Relaxed structures from a DFT study of gaseous BMe3(AsH3); name: (arsine)trimethylboron

They can include metastable forms and fragments. An ion may have rearranged or come apart. Learned potentials proposed many of the starting structures.

The neutral form of BMe3(AsH3) (1 As, 1 B, 3 C and 12 H atoms, singlet), relaxed in ωB97X-D3(BJ):
17
pbc="F F F"
B -0.27 -0.039 0.816
C 1.23 -0.126 1.295
H 1.915 0.578 0.798
H 1.227 0.138 2.371
H 1.648 -1.144 1.237
C -0.848 1.306 0.224
H -1.242 1.871 1.093
H -0.104 1.959 -0.259
H -1.705 1.162 -0.453
C -1.231 -1.27 1.033
H -1.157 -1.88 0.112
H -2.293 -1 1.142
H -0.933 -1.93 1.864
As 0.767 -0.304 -2.376
H -0.206 0.618 -3.088
H 1.428 -0.743 -3.672
H 1.775 0.804 -2.137

The cation of BMe3(AsH3) (1 As, 1 B, 3 C and 12 H atoms, charge +1, doublet), relaxed in ωB97X-D3(BJ):
17
pbc="F F F"
B -0.333 0.034 0.06
C 1.381 -0.029 1.223
H 1.936 0.839 0.851
H 0.886 0.086 2.192
H 1.768 -1.026 0.988
C -0.823 1.504 0.302
H -1.16 1.653 1.34
H -0.11 2.301 0.045
H -1.717 1.653 -0.336
C -1.07 -1.276 0.508
H -1.985 -1.359 -0.113
H -1.414 -1.211 1.552
H -0.511 -2.215 0.38
As 0.596 -0.189 -1.817
H -0.376 -0.189 -2.954
H 1.364 -1.457 -2.024
H 1.569 0.882 -2.198

The anion of BMe3(AsH3) (1 As, 1 B, 3 C and 12 H atoms, charge -1, doublet), relaxed in ωB97X-D3(BJ):
17
pbc="F F F"
B 0.052 0.306 -0.04
C -0.52 -0.399 -1.4
H -1.198 -1.248 -1.186
H 0.287 -0.787 -2.052
H -1.1 0.327 -2.009
C -1.142 0.788 0.969
H -1.76 1.584 0.503
H -1.833 -0.037 1.233
H -0.755 1.203 1.921
C 1.136 1.493 -0.35
H 0.656 2.332 -0.897
H 1.98 1.146 -0.979
H 1.574 1.924 0.571
As 1.12 -2.48 1.507
H 1.186 -2.957 0.064
H -0.398 -2.569 1.535
H 0.716 -0.625 0.61
